Relaxed structures from a DFT study of the aqueous cleavage of the Si-Cl bond of SiCl3-Cl by water; 3 further explicit waters

They can include metastable forms and fragments. Learned potentials proposed many of the starting structures.

The reactants' complex (4 Cl, 8 H, 4 O and 1 Si atoms, singlet), relaxed in B3LYP-D4 in a continuum of water:
17
pbc="F F F"
Cl 0.057 -0.674 3.231
Si 1.036 0.991 2.584
Cl 2.102 0.55 0.91
Cl -0.316 2.458 2.164
Cl 2.299 1.64 4.047
O -0.108 -2.192 -0.352
O 1.104 -0.636 -2.277
O -0.586 1.451 -1.666
O -2.033 -0.255 -0.071
H -0.845 -1.559 -0.166
H -0.541 -2.992 -0.686
H 0.917 -1.004 -3.154
H 0.71 -1.28 -1.638
H 0.082 0.771 -1.932
H -0.077 2.15 -1.229
H -1.559 0.461 -0.562
H -2.244 0.118 0.797

The products' complex (4 Cl, 8 H, 4 O and 1 Si atoms, singlet), relaxed in B3LYP-D4 in a continuum of water:
17
pbc="F F F"
Cl 0.658 -2.189 1.218
Si 0.141 -0.579 2.375
Cl 1.845 0.267 3.125
Cl -1 -1.268 3.932
Cl -2.967 -0.299 -0.023
O 1.228 0.144 -1.916
O -0.625 0.551 1.525
O -0.868 -1.2 -2.095
O 0.747 2.065 -0.361
H 1.066 0.949 -1.263
H 0.335 -0.425 -1.987
H 0.267 1.65 0.39
H -1.463 0.296 1
H -1.56 -0.906 -1.444
H -1.272 -1.089 -2.971
H 1.919 -0.423 -1.528
H 1.548 2.457 0.023

An intermediate (4 Cl, 8 H, 4 O and 1 Si atoms, singlet), relaxed in B3LYP-D4 in a continuum of water:
17
pbc="F F F"
Cl 1.411 2.196 0.443
Si 0.257 2.15 -1.322
Cl 0.925 4.18 -1.905
Cl 1.112 1.317 -3.059
Cl -1.751 2.784 -1.222
O 1.284 -1.455 -0.597
O -0.336 0.483 -0.916
O -1.606 0.021 1.24
O 0.17 -2.001 1.875
H 0.959 -1.775 0.279
H 1.153 -2.194 -1.212
H 0.349 -0.289 -0.88
H -0.919 0.359 -0.071
H -1.067 -0.739 1.567
H -2.502 -0.328 1.11
H -0.186 -2.89 2.035
H 0.746 -1.82 2.636

An intermediate (4 Cl, 8 H, 4 O and 1 Si atoms, singlet), relaxed in B3LYP-D4 in a continuum of water:
17
pbc="F F F"
Cl 1.19 0.348 -3.15
Si 1.19 -1.042 -1.479
Cl 2.396 0.153 -0.263
Cl 2.184 -2.566 -2.497
Cl 1.004 -2.596 0.441
O -0.713 1.754 1.418
O -0.309 -0.514 2.439
O -1.731 1.379 -0.835
O -0.462 -1 -1.391
H -1.125 1.625 0.451
H 0.13 2.232 1.325
H 0.249 -0.461 3.232
H 0.145 -1.152 1.84
H -1.311 0.552 -1.17
H -1.501 2.071 -1.476
H -0.507 0.814 1.832
H -0.831 -1.597 -0.716

A reactant or product on its own (3 Cl, 1 H, 1 O and 1 Si atoms, singlet), relaxed in B3LYP-D4 in a continuum of water:
6
pbc="F F F"
O 0.202 0.997 -0.883
Si 0.105 -0.206 0.188
Cl -0.834 -1.85 -0.591
Cl -0.903 0.353 1.88
Cl 2.024 -0.693 0.677
H -0.593 1.399 -1.27
